Relaxed surfaces of Ba5OS4 (R-3m)

Miller indices refer to the conventional cell with roughly a = 4.4 Å, c = 53.3 Å. A slab's termination, or an adsorbate's site, needn't be the most stable one. Unless it was free, the lattice is the bulk crystal's, which may come from another functional.

A (1 0 -1 10) slab (20 Ba, 4 O and 16 S atoms), relaxed in r2SCAN+rVV10:
40
Lattice="4.3832 0 0 0 21.9924 0 0 0 25.553" pbc="T T F"
S 2.192 2.132 7.892
Ba 0 4.429 7.91
S 2.192 6.741 7.98
Ba 0 9.042 8.05
Ba 0 21.803 7.972
S 2.192 11.352 8.151
S 2.192 19.569 8.219
Ba 0 13.66 8.341
Ba 0 17.372 8.657
O 2.192 15.514 8.786
Ba 2.192 2.085 11.022
S 0 4.366 11.041
Ba 2.192 6.633 11.125
S 0 21.803 11.066
S 0 8.904 11.184
Ba 2.192 11.164 11.294
Ba 2.192 15.692 11.307
O 0 17.684 11.273
S 0 13.427 11.365
Ba 2.192 19.552 11.369
S 2.192 2.013 14.188
Ba 0 17.881 14.184
Ba 0 21.741 14.246
Ba 0 4.277 14.259
O 2.192 19.749 14.28
S 2.192 6.536 14.369
Ba 0 8.807 14.428
S 2.192 11.075 14.512
Ba 0 13.355 14.531
S 2.192 15.63 14.487
O 0 21.918 16.767
Ba 2.192 20.061 16.897
Ba 2.192 1.78 17.212
S 0 17.863 17.334
S 0 4.088 17.402
Ba 2.192 6.399 17.504
S 0 8.699 17.573
Ba 2.192 11.012 17.643
Ba 2.192 15.629 17.581
S 0 13.309 17.661
